Relaxed structures from a DFT study of a vacancy of O next to a vacancy of O in ZrO2 (P21/c)

They can include metastable forms and reference structures, such as a clean host or a free molecule. Learned potentials proposed many of the starting structures, and made any amorphous part.

A periodic cell (O94Zr48, charge +1, net moment 1 μB), relaxed in HSE06:
142
Lattice="-4.2653 -10.3944 -5.2491 4.2653 -10.3944 5.2491 -11.1837 5.1972 5.2491" pbc="T T T"
Zr -3.378 -10.169 -3.718
O -4.941 -9.059 -2.75
O -4.473 -11.73 -2.494
O -4.482 -6.529 -2.505
O -2.6 -14.7 -1.817
O -7.761 -9.51 -1.842
O -2.614 -9.489 -1.848
O -2.584 -4.234 -1.845
Zr -6.047 -10.6 -1.526
Zr -6.073 -5.437 -1.535
Zr -3.79 -13.214 -1.093
Zr -8.969 -8.022 -1.1
Zr -3.811 -8.006 -1.097
O -2.086 -17.318 -0.811
O -7.242 -12.094 -0.811
O -2.103 -12.087 -0.779
O -12.43 -6.859 -0.758
O -7.261 -6.908 -0.79
O -2.118 -6.885 -0.784
O -0.206 -19.511 -0.117
O -5.37 -14.331 -0.142
O -0.227 -14.316 -0.119
O -10.546 -9.127 -0.119
O -5.381 -9.13 -0.122
O -0.23 -9.108 -0.121
O -10.53 -3.931 -0.122
O -5.382 -3.943 -0.127
O -4.92 -11.655 0.124
O -10.078 -6.467 0.124
O -4.931 -6.461 0.121
O -3.033 -3.461 0.724
O -3.054 -13.88 0.797
O -8.199 -8.702 0.778
O -3.047 -8.691 0.789
O -13.34 -3.5 0.794
O -8.196 -3.503 0.786
Zr -1.344 -17.965 1.096
Zr -6.487 -12.767 1.093
Zr -1.347 -12.771 1.097
Zr -11.664 -7.569 1.097
Zr -6.496 -7.578 1.1
Zr -1.349 -7.573 1.095
Zr -11.636 -2.376 1.107
Zr -6.503 -2.374 1.104
Zr -1.344 -2.414 1.173
Zr -4.26 -15.37 1.522
Zr 0.907 -15.367 1.522
Zr -9.401 -10.171 1.524
Zr -4.25 -10.174 1.528
Zr 0.89 -10.19 1.544
Zr -9.404 -4.981 1.524
Zr -4.248 -4.978 1.523
Zr 0.922 -4.994 1.524
Zr -4.252 0.221 1.518
O -2.547 -16.483 1.825
O -7.695 -11.296 1.837
O -2.537 -11.282 1.839
O -12.879 -6.103 1.846
O -2.549 -6.089 1.832
O -7.7 -0.899 1.84
O -2.523 -0.875 1.771
O -7.706 -6.109 1.851
O -5.823 -14.251 2.495
O -0.684 -14.269 2.505
O -10.977 -9.063 2.503
O -5.821 -9.053 2.509
O -0.654 -9.071 2.505
O -10.971 -3.867 2.505
O -5.815 -3.862 2.497
O -0.657 -3.882 2.456
O -5.826 1.333 2.507
O -5.371 -16.925 2.747
O -10.501 -11.743 2.741
O -5.362 -11.721 2.749
O -10.535 -6.528 2.744
O -5.358 -6.519 2.743
O -0.221 -6.547 2.748
O -5.364 -1.331 2.737
O -0.212 -11.746 2.757
O -10.514 -1.34 2.752
O -8.643 -14.679 3.397
O -3.498 -14.699 3.411
O -8.633 -9.479 3.402
O -3.489 -9.492 3.416
O -8.639 -4.288 3.41
O -3.466 -4.272 3.376
O -8.641 0.9 3.416
O 1.642 -9.579 3.485
Zr -6.94 -15.812 3.73
Zr -12.073 -10.612 3.723
Zr -6.931 -10.607 3.723
Zr -1.79 -10.611 3.727
Zr -12.089 -5.405 3.724
Zr -6.933 -5.414 3.724
Zr -1.784 -5.43 3.722
Zr -12.078 -0.215 3.723
Zr -6.932 -0.218 3.725
Zr 0.374 -13.259 4.13
Zr -4.696 -13.212 4.148
Zr -9.845 -8.011 4.148
Zr -4.687 -2.812 4.14
Zr -9.859 2.364 4.133
Zr -9.818 -13.194 4.16
Zr -4.695 -8.013 4.155
Zr 0.458 -8.018 4.16
Zr -9.839 -2.825 4.151
O -8.132 -12.082 4.473
O -2.981 -12.1 4.463
O -8.161 -6.858 4.501
O -2.995 -6.887 4.465
O -8.143 -1.702 4.47
O -6.27 -9.126 5.142
O -1.117 -9.136 5.132
O -6.257 -3.931 5.128
O -11.128 3.916 5.312
O -5.801 -11.657 5.375
O -0.64 -11.672 5.362
O -10.952 -11.646 5.369
O -5.811 -6.463 5.365
O -0.656 -6.47 5.369
O -10.959 -6.447 5.379
O -5.801 -1.262 5.36
O -10.989 -1.195 5.361
O -9.072 -8.708 6.018
O -3.935 -8.695 6.039
O -3.919 -3.503 6.015
O -9.146 1.729 6.035
O 1.204 -8.667 6.054
O -9.079 -3.516 6.065
Zr -7.369 -2.375 6.338
Zr -7.381 -7.581 6.353
Zr -2.226 -7.581 6.352
Zr -5.136 -10.176 6.781
Zr -5.113 -4.983 6.76
O -8.577 -11.283 7.087
O -3.43 -6.1 7.089
O -8.548 -0.888 7.074
O -8.633 -6.184 7.201
O -6.718 -9.061 7.791
O -6.727 -3.885 7.759
O -6.241 -6.522 7.975
Zr -7.75 -5.344 8.933

A periodic cell (O94Zr48), relaxed in HSE06:
142
Lattice="-4.2653 -10.3944 -5.2491 4.2653 -10.3944 5.2491 -11.1837 5.1972 5.2491" pbc="T T T"
Zr -3.375 -10.167 -3.723
O -4.94 -9.057 -2.743
O -4.475 -11.731 -2.504
O -4.48 -6.529 -2.504
O -2.592 -14.68 -1.851
O -7.749 -9.523 -1.838
O -2.612 -9.494 -1.827
O -2.605 -4.3 -1.841
Zr -6.039 -10.621 -1.524
Zr -6.049 -5.417 -1.523
Zr -3.805 -13.216 -1.1
Zr -8.941 -8.041 -1.119
Zr -3.811 -8.011 -1.094
O -2.11 -17.281 -0.779
O -7.246 -12.103 -0.791
O -2.101 -12.092 -0.793
O -12.394 -6.895 -0.773
O -7.27 -6.857 -0.755
O -2.103 -6.895 -0.785
O -0.234 -19.521 -0.121
O -5.375 -14.331 -0.119
O -0.219 -14.322 -0.149
O -5.383 -9.13 -0.121
O -0.236 -9.127 -0.113
O -10.494 -4.006 -0.105
O -5.373 -3.933 -0.126
O -0.232 -3.929 -0.121
O -4.916 -11.661 0.123
O -4.918 -6.465 0.123
O -3.04 -13.901 0.781
O -8.204 -8.695 0.774
O -3.052 -8.688 0.794
O -13.353 -3.488 0.793
O -8.19 -3.492 0.792
O -3.047 -3.498 0.787
Zr -1.344 -17.966 1.102
Zr -6.486 -12.773 1.105
Zr -1.339 -12.769 1.09
Zr -6.503 -7.567 1.1
Zr -1.345 -7.576 1.106
Zr -11.657 -7.55 1.121
Zr -11.651 -2.375 1.105
Zr -6.487 -2.385 1.093
Zr -1.338 -2.382 1.095
Zr -4.252 -15.366 1.538
Zr 0.9 -15.367 1.517
Zr -9.385 -10.167 1.513
Zr -4.252 -10.173 1.528
Zr 0.898 -10.175 1.528
Zr -9.414 -4.969 1.539
Zr -4.249 -4.98 1.524
Zr 0.9 -4.976 1.525
Zr -4.246 0.209 1.527
O -7.669 -11.287 1.833
O -2.54 -11.29 1.831
O -12.849 -6.067 1.84
O -7.713 -6.101 1.844
O -2.544 -6.093 1.843
O -7.681 -0.891 1.821
O -2.538 -0.899 1.829
O -2.557 -16.502 1.853
O -10.958 -9.072 2.441
O -0.666 -14.256 2.489
O -5.817 -14.247 2.508
O -5.82 -9.057 2.507
O -0.673 -9.06 2.511
O -10.978 -3.852 2.511
O -5.82 -3.868 2.5
O -0.669 -3.864 2.506
O -5.824 1.333 2.54
O -10.516 -11.738 2.743
O -0.211 -11.728 2.74
O -10.509 -6.529 2.711
O -5.369 -6.529 2.745
O -5.355 -1.344 2.74
O -5.376 -16.913 2.81
O -5.35 -11.725 2.754
O -0.218 -6.532 2.762
O -10.513 -1.328 2.751
O -8.664 -14.698 3.418
O -3.476 -14.677 3.405
O -8.628 -9.49 3.422
O -3.489 -9.497 3.415
O 1.656 -9.498 3.42
O -8.652 -4.305 3.43
O -3.492 -4.301 3.417
O -8.62 0.905 3.407
Zr -6.949 -15.818 3.738
Zr -12.081 -10.619 3.713
Zr -6.928 -10.617 3.724
Zr -1.783 -10.613 3.723
Zr -12.087 -5.405 3.724
Zr -6.938 -5.411 3.723
Zr -1.784 -5.421 3.734
Zr -12.084 -0.216 3.727
Zr -6.919 -0.227 3.712
Zr -9.847 -13.212 4.146
Zr 0.461 -13.212 4.145
Zr -9.83 -8.015 4.135
Zr -4.693 -8.015 4.149
Zr -4.682 -2.821 4.146
Zr -4.684 -13.218 4.155
Zr 0.455 -8.019 4.161
Zr -9.846 -2.812 4.158
Zr -9.831 2.371 4.151
O -8.126 -12.109 4.456
O -2.98 -12.099 4.454
O 2.168 -12.1 4.457
O -8.136 -6.896 4.464
O -2.985 -6.902 4.466
O -8.143 -1.704 4.459
O -6.257 -9.136 5.132
O -1.117 -9.134 5.143
O -6.261 -3.915 5.123
O -10.958 -11.654 5.37
O -5.806 -11.676 5.377
O -0.648 -11.661 5.365
O -10.951 -6.456 5.357
O -5.811 -6.455 5.368
O -0.665 -6.466 5.4
O -10.96 -1.263 5.377
O -5.84 -1.191 5.356
O -10.95 3.934 5.372
O -9.083 -8.688 6.035
O -3.932 -8.695 6.036
O 1.217 -8.696 6.044
O -9.088 -3.491 6.046
O -3.942 -3.481 6.044
O -9.063 1.661 6.006
Zr -7.384 -2.373 6.345
Zr -7.374 -7.575 6.351
Zr -2.238 -7.575 6.365
Zr -5.129 -10.179 6.777
Zr -5.14 -4.973 6.776
O -8.575 -11.29 7.083
O -8.579 -6.094 7.085
O -3.44 -6.101 7.078
O -8.592 -0.913 7.095
O -6.718 -3.865 7.747
O -6.698 -9.061 7.756
O -6.248 -6.533 7.993
Zr -7.816 -5.417 8.972

A periodic cell (O94Zr48, charge -1, net moment 1 μB), relaxed in HSE06:
142
Lattice="-4.2653 -10.3944 -5.2491 4.2653 -10.3944 5.2491 -11.1837 5.1972 5.2491" pbc="T T T"
Zr -3.374 -10.172 -3.716
O -4.941 -9.058 -2.74
O -4.486 -11.731 -2.498
O -4.473 -6.531 -2.508
O -2.6 -14.686 -1.841
O -7.754 -9.514 -1.837
O -2.601 -9.486 -1.831
O -2.607 -4.295 -1.832
Zr -6.049 -10.619 -1.523
Zr -6.039 -5.418 -1.532
Zr -3.806 -13.214 -1.094
Zr -8.943 -8.01 -1.112
Zr -3.808 -8.014 -1.093
O -2.103 -17.292 -0.791
O -7.249 -12.1 -0.783
O -2.106 -12.083 -0.777
O -12.355 -6.926 -0.808
O -7.234 -6.901 -0.797
O -2.102 -6.893 -0.788
O -0.24 -19.522 -0.124
O -5.38 -14.33 -0.102
O -0.229 -14.32 -0.125
O -10.515 -9.092 -0.125
O -5.374 -9.137 -0.12
O -0.224 -9.125 -0.14
O -5.378 -3.937 -0.119
O -0.243 -3.924 -0.124
O -4.919 -11.664 0.125
O -4.908 -6.463 0.125
O -3.042 -13.901 0.778
O -8.192 -8.686 0.789
O -3.045 -8.692 0.792
O -13.364 -3.492 0.798
O -8.242 -3.467 0.809
O -3.046 -3.496 0.791
Zr -1.34 -17.97 1.094
Zr -6.491 -12.77 1.112
Zr -1.342 -12.77 1.095
Zr -6.487 -7.568 1.104
Zr -1.337 -7.571 1.098
Zr -11.633 -7.522 1.086
Zr -11.654 -2.383 1.113
Zr -6.516 -2.38 1.096
Zr -1.337 -2.381 1.096
Zr -9.444 -5.009 1.446
Zr -4.251 -15.372 1.547
Zr 0.901 -15.365 1.524
Zr -9.402 -10.155 1.526
Zr -4.253 -10.178 1.533
Zr 0.9 -10.169 1.517
Zr -4.251 -4.976 1.53
Zr 0.906 -4.967 1.519
Zr -4.25 0.213 1.52
O -2.547 -16.498 1.832
O -7.7 -11.29 1.835
O -2.548 -11.298 1.842
O -7.687 -6.102 1.819
O -2.539 -6.091 1.84
O -7.693 -0.89 1.844
O -2.541 -0.9 1.833
O -12.9 -6.121 1.874
O -5.829 -14.25 2.549
O -0.662 -14.253 2.499
O -10.961 -9.064 2.509
O -5.819 -9.056 2.507
O -0.666 -9.058 2.492
O -10.972 -3.861 2.46
O -5.82 -3.864 2.502
O -0.671 -3.863 2.51
O -5.817 1.331 2.496
O -10.513 -11.731 2.743
O -5.37 -11.723 2.741
O -0.212 -11.727 2.74
O -10.503 -6.537 2.701
O -5.357 -6.528 2.747
O -5.367 -1.335 2.748
O -5.359 -16.926 2.79
O -0.216 -6.532 2.758
O -10.515 -1.329 2.754
O -8.645 -14.685 3.431
O -3.432 -14.666 3.376
O -8.632 -9.497 3.415
O -3.49 -9.497 3.415
O 1.657 -9.499 3.41
O -8.643 -4.3 3.43
O -3.489 -4.299 3.42
O -8.638 0.892 3.406
Zr -12.078 -10.609 3.717
Zr -6.93 -10.632 3.724
Zr -1.789 -10.623 3.731
Zr -12.08 -5.415 3.703
Zr -6.955 -5.408 3.708
Zr -1.783 -5.421 3.733
Zr -12.081 -0.211 3.73
Zr -6.926 -0.206 3.727
Zr -6.887 -15.778 3.804
Zr -9.844 -13.219 4.146
Zr -9.841 -8.017 4.138
Zr -9.824 -2.827 4.131
Zr -4.699 -13.265 4.164
Zr 0.455 -13.209 4.154
Zr -4.696 -8.014 4.152
Zr 0.454 -8.019 4.152
Zr -4.695 -2.819 4.153
Zr -9.815 2.381 4.154
O -8.14 -12.101 4.461
O -2.972 -12.085 4.483
O 2.163 -12.094 4.459
O -8.133 -6.905 4.453
O -2.982 -6.907 4.457
O -8.128 -1.694 4.461
O -6.261 -9.148 5.128
O -1.109 -9.137 5.123
O -6.258 -3.928 5.127
O -5.817 -11.695 5.375
O -0.64 -11.666 5.374
O -10.958 -11.65 5.37
O -10.952 -6.457 5.352
O -5.809 -6.465 5.372
O -0.659 -6.464 5.39
O -10.957 -1.255 5.376
O -5.805 -1.245 5.371
O -10.954 3.938 5.369
O -9.082 -8.687 6.032
O -3.938 -8.698 6.038
O 1.219 -8.696 6.038
O -9.085 -3.486 6.043
O -3.933 -3.487 6.046
O -9.094 1.693 6.016
Zr -7.371 -7.574 6.346
Zr -7.37 -2.378 6.347
Zr -2.242 -7.565 6.368
Zr -5.141 -10.187 6.772
Zr -5.111 -4.985 6.791
O -8.578 -11.273 7.088
O -8.578 -6.094 7.079
O -3.423 -6.093 7.069
O -8.576 -0.896 7.084
O -6.7 -9.057 7.751
O -6.71 -3.864 7.752
O -6.246 -6.529 7.997
Zr -7.815 -5.416 8.97

A periodic cell (O94Zr48, charge +1, net moment 1 μB), relaxed in DD-r2SCAN (20.6% exact exchange):
142
Lattice="-4.2734 -10.3983 -5.2344 4.2734 -10.3983 5.2344 -11.1317 5.1992 5.2344" pbc="T T T"
Zr -3.384 -10.18 -3.707
O -4.944 -9.061 -2.735
O -4.462 -11.738 -2.493
O -4.469 -6.534 -2.502
O -2.617 -14.734 -1.788
O -7.762 -9.539 -1.815
O -2.631 -9.519 -1.82
O -2.597 -4.259 -1.821
Zr -6.034 -10.601 -1.52
Zr -6.058 -5.434 -1.529
Zr -3.785 -13.216 -1.089
Zr -8.947 -8.021 -1.095
Zr -3.805 -8.005 -1.093
O -2.064 -17.354 -0.829
O -7.206 -12.125 -0.828
O -2.081 -12.12 -0.798
O -12.379 -6.889 -0.774
O -7.223 -6.937 -0.81
O -2.096 -6.912 -0.8
O -0.214 -19.523 -0.109
O -5.363 -14.34 -0.133
O -0.234 -14.326 -0.111
O -10.523 -9.134 -0.111
O -5.372 -9.137 -0.114
O -0.237 -9.117 -0.112
O -10.507 -3.936 -0.114
O -5.372 -3.946 -0.119
O -4.897 -11.659 0.118
O -10.04 -6.469 0.119
O -4.908 -6.462 0.116
O -3.035 -3.444 0.743
O -3.061 -13.862 0.818
O -8.188 -8.683 0.797
O -3.053 -8.671 0.81
O -13.317 -3.479 0.814
O -8.186 -3.482 0.806
Zr -1.334 -17.979 1.094
Zr -6.462 -12.779 1.091
Zr -1.338 -12.783 1.096
Zr -11.625 -7.58 1.095
Zr -6.471 -7.588 1.098
Zr -1.339 -7.584 1.094
Zr -11.597 -2.384 1.105
Zr -6.478 -2.382 1.102
Zr -1.332 -2.419 1.171
Zr -4.242 -15.383 1.519
Zr 0.909 -15.38 1.518
Zr -9.369 -10.182 1.521
Zr -4.233 -10.185 1.524
Zr 0.89 -10.2 1.54
Zr -9.373 -4.989 1.521
Zr -4.231 -4.987 1.52
Zr 0.925 -5.004 1.522
Zr -4.234 0.215 1.515
O -2.491 -0.855 1.748
O -2.512 -16.465 1.799
O -7.648 -11.279 1.812
O -2.504 -11.263 1.813
O -12.816 -6.082 1.821
O -7.658 -6.089 1.825
O -2.516 -6.069 1.808
O -7.653 -0.877 1.816
O -5.804 -14.257 2.496
O -0.678 -14.273 2.506
O -10.943 -9.066 2.504
O -5.801 -9.056 2.509
O -0.65 -9.073 2.506
O -10.938 -3.867 2.506
O -5.795 -3.862 2.498
O -0.651 -3.884 2.458
O -5.806 1.334 2.507
O -5.336 -16.935 2.734
O -10.453 -11.751 2.729
O -0.195 -11.754 2.744
O -5.328 -11.73 2.735
O -0.2 -6.553 2.735
O -10.486 -6.534 2.731
O -5.324 -6.525 2.73
O -10.465 -1.343 2.74
O -5.33 -1.335 2.725
O -8.623 -14.711 3.41
O -3.492 -14.731 3.424
O -8.612 -9.508 3.413
O -3.483 -9.522 3.429
O -8.618 -4.314 3.422
O -3.46 -4.299 3.389
O -8.619 0.875 3.429
O 1.631 -9.61 3.5
Zr -6.903 -15.815 3.721
Zr -12.023 -10.613 3.715
Zr -6.895 -10.608 3.713
Zr -1.769 -10.612 3.718
Zr -12.039 -5.405 3.715
Zr -6.897 -5.412 3.713
Zr -1.762 -5.428 3.712
Zr -12.026 -0.212 3.715
Zr -6.897 -0.214 3.717
Zr 0.393 -13.257 4.123
Zr -9.777 -13.197 4.149
Zr -4.667 -13.214 4.138
Zr -9.802 -8.011 4.138
Zr -4.667 -8.013 4.143
Zr 0.473 -8.017 4.15
Zr -9.797 -2.822 4.141
Zr -4.658 -2.81 4.131
Zr -9.816 2.369 4.125
O -8.074 -12.113 4.441
O -2.937 -12.131 4.43
O -2.951 -6.915 4.433
O -8.085 -1.728 4.44
O -8.102 -6.886 4.468
O -6.239 -9.134 5.134
O -1.101 -9.143 5.125
O -6.227 -3.936 5.121
O -10.893 -11.651 5.349
O -0.612 -11.674 5.344
O -5.766 -6.464 5.347
O -0.625 -6.472 5.348
O -5.756 -1.262 5.341
O -10.926 -1.2 5.341
O -11.063 3.917 5.297
O -5.756 -11.661 5.355
O -10.9 -6.45 5.359
O -9.039 -8.69 6.021
O -3.917 -8.676 6.043
O -3.903 -3.481 6.021
O -9.114 1.752 6.042
O 1.207 -8.647 6.06
O -9.047 -3.495 6.071
Zr -7.332 -7.591 6.335
Zr -2.193 -7.591 6.335
Zr -7.321 -2.384 6.322
Zr -5.074 -4.991 6.744
Zr -5.096 -10.187 6.763
O -8.507 -11.266 7.049
O -8.477 -0.865 7.034
O -3.375 -6.081 7.051
O -8.566 -6.165 7.161
O -6.685 -3.886 7.745
O -6.674 -9.064 7.775
O -6.189 -6.529 7.952
Zr -7.7 -5.347 8.915

A periodic cell (O94Zr48), relaxed in DD-r2SCAN (20.6% exact exchange):
142
Lattice="-4.2734 -10.3983 -5.2344 4.2734 -10.3983 5.2344 -11.1317 5.1992 5.2344" pbc="T T T"
Zr -3.382 -10.177 -3.713
O -4.945 -9.058 -2.729
O -4.465 -11.737 -2.503
O -4.47 -6.534 -2.503
O -2.611 -14.711 -1.824
O -7.754 -9.551 -1.809
O -2.631 -9.524 -1.8
O -2.624 -4.327 -1.814
Zr -6.028 -10.619 -1.519
Zr -6.036 -5.415 -1.518
Zr -3.802 -13.216 -1.096
Zr -8.925 -8.04 -1.113
Zr -3.806 -8.009 -1.091
O -2.09 -17.312 -0.798
O -7.211 -12.132 -0.81
O -2.081 -12.122 -0.812
O -12.347 -6.922 -0.793
O -7.233 -6.887 -0.774
O -2.082 -6.924 -0.805
O -0.242 -19.531 -0.114
O -5.369 -14.338 -0.111
O -0.228 -14.329 -0.142
O -5.376 -9.135 -0.114
O -0.244 -9.133 -0.107
O -10.475 -4.003 -0.098
O -5.367 -3.937 -0.119
O -0.242 -3.933 -0.114
O -4.895 -11.663 0.117
O -4.895 -6.464 0.117
O -3.047 -13.882 0.8
O -8.195 -8.675 0.796
O -3.058 -8.667 0.814
O -13.331 -3.464 0.813
O -8.184 -3.466 0.813
O -3.055 -3.473 0.807
Zr -1.335 -17.978 1.098
Zr -6.463 -12.783 1.102
Zr -1.33 -12.78 1.087
Zr -11.617 -7.557 1.115
Zr -6.478 -7.576 1.098
Zr -1.336 -7.584 1.104
Zr -11.612 -2.382 1.101
Zr -6.464 -2.39 1.091
Zr -1.331 -2.388 1.093
Zr -4.237 -15.377 1.536
Zr 0.901 -15.378 1.513
Zr -9.354 -10.178 1.508
Zr -4.236 -10.183 1.524
Zr 0.899 -10.184 1.523
Zr -9.383 -4.976 1.533
Zr -4.233 -4.986 1.521
Zr 0.9 -4.983 1.521
Zr -4.23 0.205 1.523
O -2.526 -16.483 1.827
O -7.623 -11.265 1.806
O -2.509 -11.269 1.806
O -7.665 -6.077 1.817
O -2.513 -6.07 1.817
O -12.788 -6.046 1.812
O -7.634 -0.864 1.794
O -2.506 -0.873 1.803
O -10.925 -9.074 2.44
O -5.8 -14.25 2.509
O -0.663 -14.259 2.489
O -5.802 -9.059 2.507
O -0.67 -9.061 2.511
O -10.946 -3.852 2.51
O -5.803 -3.866 2.5
O -0.667 -3.863 2.506
O -5.807 1.337 2.541
O -10.468 -11.745 2.728
O -5.318 -11.732 2.739
O -0.194 -11.735 2.726
O -10.462 -6.535 2.696
O -5.336 -6.534 2.731
O -0.2 -6.536 2.748
O -10.466 -1.332 2.737
O -5.323 -1.346 2.727
O -5.343 -16.921 2.797
O -8.646 -14.73 3.431
O -3.472 -14.708 3.418
O -8.612 -9.521 3.435
O -3.485 -9.525 3.428
O 1.645 -9.526 3.431
O -8.635 -4.334 3.443
O -3.489 -4.327 3.431
O -8.603 0.879 3.42
Zr -6.914 -15.817 3.729
Zr -12.031 -10.617 3.701
Zr -6.894 -10.615 3.714
Zr -1.763 -10.612 3.714
Zr -12.038 -5.403 3.714
Zr -6.904 -5.409 3.713
Zr -1.764 -5.418 3.724
Zr -12.035 -0.212 3.716
Zr -6.885 -0.222 3.704
Zr -9.805 -13.212 4.135
Zr -4.657 -13.216 4.144
Zr 0.473 -13.212 4.133
Zr -9.789 -8.013 4.123
Zr -4.666 -8.012 4.139
Zr -9.804 -2.809 4.146
Zr -4.657 -2.816 4.136
Zr -9.791 2.377 4.139
Zr 0.467 -8.016 4.15
O -8.068 -12.141 4.421
O -2.937 -12.128 4.421
O 2.195 -12.129 4.423
O -8.078 -6.926 4.429
O -2.941 -6.93 4.432
O -8.085 -1.732 4.424
O -6.228 -9.141 5.124
O -1.103 -9.139 5.136
O -6.233 -3.921 5.116
O -10.899 -11.656 5.348
O -0.619 -11.662 5.344
O -10.892 -6.457 5.335
O -5.767 -6.456 5.347
O -5.793 -1.195 5.335
O -5.762 -11.676 5.355
O -0.635 -6.466 5.379
O -10.902 -1.262 5.356
O -10.892 3.937 5.351
O -9.054 -8.667 6.039
O -3.917 -8.671 6.043
O 1.218 -8.674 6.049
O -9.036 1.689 6.011
O -9.058 -3.468 6.05
O -3.927 -3.456 6.05
Zr -7.329 -7.584 6.333
Zr -2.206 -7.583 6.349
Zr -7.338 -2.381 6.328
Zr -5.091 -10.188 6.758
Zr -5.101 -4.981 6.758
O -8.506 -11.269 7.041
O -8.51 -6.071 7.044
O -3.384 -6.075 7.037
O -8.523 -0.889 7.053
O -6.659 -9.063 7.74
O -6.678 -3.865 7.732
O -6.193 -6.538 7.965
Zr -7.759 -5.414 8.947

A periodic cell (O94Zr48, charge -1, net moment 1 μB), relaxed in DD-r2SCAN (20.6% exact exchange):
142
Lattice="-4.2734 -10.3983 -5.2344 4.2734 -10.3983 5.2344 -11.1317 5.1992 5.2344" pbc="T T T"
Zr -3.384 -10.182 -3.705
O -4.947 -9.06 -2.725
O -4.479 -11.738 -2.496
O -4.463 -6.537 -2.507
O -2.617 -14.715 -1.817
O -7.761 -9.544 -1.807
O -2.62 -9.515 -1.804
O -2.626 -4.323 -1.806
Zr -6.039 -10.619 -1.516
Zr -6.026 -5.415 -1.527
Zr -3.802 -13.214 -1.091
Zr -8.925 -8.008 -1.107
Zr -3.804 -8.013 -1.089
O -2.085 -17.322 -0.809
O -7.215 -12.131 -0.801
O -2.089 -12.111 -0.791
O -12.308 -6.952 -0.825
O -7.198 -6.929 -0.817
O -2.083 -6.921 -0.807
O -0.25 -19.533 -0.116
O -5.374 -14.338 -0.095
O -0.237 -14.329 -0.118
O -10.494 -9.103 -0.118
O -5.368 -9.143 -0.112
O -0.233 -9.132 -0.132
O -5.371 -3.94 -0.112
O -0.251 -3.93 -0.117
O -4.899 -11.666 0.12
O -4.887 -6.463 0.118
O -3.047 -13.884 0.794
O -8.187 -8.662 0.811
O -3.052 -8.673 0.811
O -13.344 -3.469 0.819
O -3.053 -3.474 0.81
O -8.234 -3.446 0.828
Zr -1.332 -17.982 1.092
Zr -6.469 -12.781 1.111
Zr -1.334 -12.781 1.093
Zr -6.465 -7.575 1.102
Zr -1.329 -7.58 1.095
Zr -11.596 -7.531 1.083
Zr -11.617 -2.39 1.11
Zr -6.494 -2.386 1.094
Zr -1.33 -2.387 1.095
Zr -9.416 -5.016 1.439
Zr -4.236 -15.382 1.543
Zr 0.902 -15.376 1.518
Zr -9.372 -10.166 1.522
Zr -4.239 -10.188 1.53
Zr 0.9 -10.179 1.513
Zr -4.236 -4.984 1.526
Zr 0.906 -4.975 1.515
Zr -4.236 0.208 1.518
O -2.516 -16.48 1.807
O -7.653 -11.268 1.809
O -2.519 -11.28 1.819
O -7.64 -6.078 1.792
O -2.509 -6.07 1.814
O -7.648 -0.866 1.818
O -2.511 -0.876 1.808
O -12.848 -6.108 1.855
O -5.81 -14.254 2.549
O -0.658 -14.258 2.498
O -10.93 -9.065 2.508
O -5.802 -9.058 2.507
O -0.665 -9.061 2.493
O -10.942 -3.862 2.459
O -5.802 -3.863 2.502
O -0.668 -3.863 2.51
O -5.8 1.335 2.497
O -10.466 -11.739 2.73
O -5.339 -11.731 2.729
O -0.195 -11.734 2.727
O -10.458 -6.542 2.687
O -5.324 -6.534 2.734
O -0.199 -6.537 2.744
O -10.469 -1.334 2.739
O -5.335 -1.339 2.735
O -5.326 -16.934 2.777
O -8.629 -14.718 3.445
O -3.421 -14.688 3.381
O -8.615 -9.528 3.428
O -3.486 -9.525 3.427
O 1.646 -9.527 3.422
O -8.626 -4.328 3.443
O -3.484 -4.326 3.432
O -8.621 0.866 3.418
Zr -12.03 -10.609 3.707
Zr -6.896 -10.631 3.715
Zr -1.77 -10.622 3.722
Zr -12.032 -5.414 3.694
Zr -6.922 -5.405 3.698
Zr -1.764 -5.418 3.723
Zr -12.032 -0.207 3.719
Zr -6.893 -0.202 3.718
Zr -6.852 -15.78 3.798
Zr -9.804 -13.221 4.135
Zr 0.467 -13.21 4.142
Zr -9.8 -8.016 4.126
Zr -4.669 -8.012 4.142
Zr 0.466 -8.017 4.142
Zr -9.785 -2.825 4.12
Zr -4.669 -2.815 4.143
Zr -9.775 2.387 4.143
Zr -4.672 -13.265 4.154
O -8.081 -12.134 4.426
O 2.189 -12.123 4.426
O -8.076 -6.935 4.419
O -2.939 -6.934 4.424
O -8.073 -1.721 4.428
O -2.931 -12.113 4.453
O -6.233 -9.152 5.121
O -1.096 -9.142 5.117
O -6.229 -3.933 5.12
O -10.9 -11.653 5.348
O -10.894 -6.458 5.332
O -10.897 3.941 5.349
O -5.774 -11.694 5.354
O -0.612 -11.667 5.354
O -5.765 -6.465 5.351
O -0.63 -6.465 5.369
O -10.899 -1.256 5.354
O -5.762 -1.246 5.35
O -9.053 -8.665 6.037
O -3.922 -8.677 6.043
O 1.22 -8.675 6.044
O -9.056 -3.464 6.047
O -9.064 1.715 6.018
O -3.919 -3.463 6.053
Zr -7.326 -7.583 6.328
Zr -7.325 -2.386 6.33
Zr -2.21 -7.573 6.351
Zr -5.102 -10.196 6.753
Zr -5.073 -4.993 6.773
O -8.507 -11.252 7.044
O -8.51 -6.072 7.039
O -3.369 -6.07 7.029
O -8.509 -0.873 7.044
O -6.66 -9.059 7.736
O -6.671 -3.864 7.738
O -6.192 -6.534 7.969
Zr -7.759 -5.414 8.945
